Relaxed crystal structures

URuGa5 (P4/mmm), relaxed in r2SCAN:
{"group": "P4/mmm", "cell": {"a": 4.315, "c": 6.795}, "sites": [["U", "1a", 0, 0, 0], ["Ru", "1b", 0, 0, 0.5], ["Ga", "1c", 0.5, 0.5, 0], ["Ga", "4i", 0, 0.5, 0.3043]]}

ScNiGa4Si (P4/mmm), relaxed in r2SCAN:
{"group": "P4/mmm", "cell": {"a": 4.077, "c": 6.644}, "sites": [["Sc", "1a", 0, 0, 0], ["Ni", "1b", 0, 0, 0.5], ["Si", "1c", 0.5, 0.5, 0], ["Ga", "4i", 0, 0.5, 0.3014]]}

Pt4Ga3 (P4/mmm), relaxed in r2SCAN:
{"group": "P4/mmm", "cell": {"a": 4.012, "c": 6.764}, "sites": [["Ga", "1a", 0, 0, 0], ["Ga", "1b", 0, 0, 0.5], ["Ga", "1c", 0.5, 0.5, 0], ["Pt", "4i", 0, 0.5, 0.2553]]}

ZrCoGa5 (P4/mmm), relaxed in r2SCAN:
{"group": "P4/mmm", "cell": {"a": 4.099, "c": 6.595}, "sites": [["Zr", "1a", 0, 0, 0], ["Co", "1b", 0, 0, 0.5], ["Ga", "1c", 0.5, 0.5, 0], ["Ga", "4i", 0, 0.5, 0.3055]]}

LiNi2Ga4 (P4/mmm), relaxed in r2SCAN:
{"group": "P4/mmm", "cell": {"a": 4.005, "c": 5.89}, "sites": [["Li", "1a", 0, 0, 0], ["Ni", "1b", 0, 0, 0.5], ["Ni", "1c", 0.5, 0.5, 0], ["Ga", "4i", 0, 0.5, 0.2675]]}

LiNiRhGa4 (P4/mmm), relaxed in r2SCAN:
{"group": "P4/mmm", "cell": {"a": 4.026, "c": 6.075}, "sites": [["Li", "1a", 0, 0, 0], ["Ni", "1b", 0, 0, 0.5], ["Rh", "1c", 0.5, 0.5, 0], ["Ga", "4i", 0, 0.5, 0.2762]]}

LiNiPtGa4 (P4/mmm), relaxed in r2SCAN:
{"group": "P4/mmm", "cell": {"a": 4.038, "c": 6.166}, "sites": [["Li", "1a", 0, 0, 0], ["Ni", "1b", 0, 0, 0.5], ["Pt", "1c", 0.5, 0.5, 0], ["Ga", "4i", 0, 0.5, 0.2818]]}

ScNiPtGa4 (P4/mmm), relaxed in r2SCAN:
{"group": "P4/mmm", "cell": {"a": 4.132, "c": 6.348}, "sites": [["Sc", "1a", 0, 0, 0], ["Ni", "1b", 0, 0, 0.5], ["Pt", "1c", 0.5, 0.5, 0], ["Ga", "4i", 0, 0.5, 0.2931]]}

MgNiPtGa4 (P4/mmm), relaxed in r2SCAN:
{"group": "P4/mmm", "cell": {"a": 4.048, "c": 6.433}, "sites": [["Mg", "1a", 0, 0, 0], ["Ni", "1b", 0, 0, 0.5], ["Pt", "1c", 0.5, 0.5, 0], ["Ga", "4i", 0, 0.5, 0.293]]}

LiPt2Ga4 (P4/mmm), relaxed in r2SCAN:
{"group": "P4/mmm", "cell": {"a": 4.493, "c": 5.424}, "sites": [["Pt", "1a", 0, 0, 0], ["Li", "1b", 0, 0, 0.5], ["Pt", "1c", 0.5, 0.5, 0], ["Ga", "4i", 0, 0.5, 0.2615]]}

NiPt2Ga4 (P4/mmm), relaxed in r2SCAN:
{"group": "P4/mmm", "cell": {"a": 4.232, "c": 5.814}, "sites": [["Pt", "1a", 0, 0, 0], ["Ni", "1b", 0, 0, 0.5], ["Pt", "1c", 0.5, 0.5, 0], ["Ga", "4i", 0, 0.5, 0.2786]]}

LiNiPtGa4 (P4/mmm), relaxed in PBE:
{"group": "P4/mmm", "cell": {"a": 4.108, "c": 6.2}, "sites": [["Li", "1a", 0, 0, 0], ["Ni", "1b", 0, 0, 0.5], ["Pt", "1c", 0.5, 0.5, 0], ["Ga", "4i", 0, 0.5, 0.2809]]}

ScCoRhGa4 (P4/mmm), relaxed in r2SCAN:
{"group": "P4/mmm", "cell": {"a": 4.052, "c": 6.42}, "sites": [["Sc", "1a", 0, 0, 0], ["Co", "1b", 0, 0, 0.5], ["Rh", "1c", 0.5, 0.5, 0], ["Ga", "4i", 0, 0.5, 0.2967]]}

ScCoIrGa4 (P4/mmm), relaxed in r2SCAN:
{"group": "P4/mmm", "cell": {"a": 4.051, "c": 6.415}, "sites": [["Sc", "1a", 0, 0, 0], ["Co", "1b", 0, 0, 0.5], ["Ir", "1c", 0.5, 0.5, 0], ["Ga", "4i", 0, 0.5, 0.2966]]}

ScNiRhGa4 (P4/mmm), relaxed in r2SCAN:
{"group": "P4/mmm", "cell": {"a": 4.049, "c": 6.463}, "sites": [["Sc", "1a", 0, 0, 0], ["Ni", "1b", 0, 0, 0.5], ["Rh", "1c", 0.5, 0.5, 0], ["Ga", "4i", 0, 0.5, 0.2948]]}

ScNiIrGa4 (P4/mmm), relaxed in r2SCAN:
{"group": "P4/mmm", "cell": {"a": 4.057, "c": 6.426}, "sites": [["Sc", "1a", 0, 0, 0], ["Ni", "1b", 0, 0, 0.5], ["Ir", "1c", 0.5, 0.5, 0], ["Ga", "4i", 0, 0.5, 0.294]]}
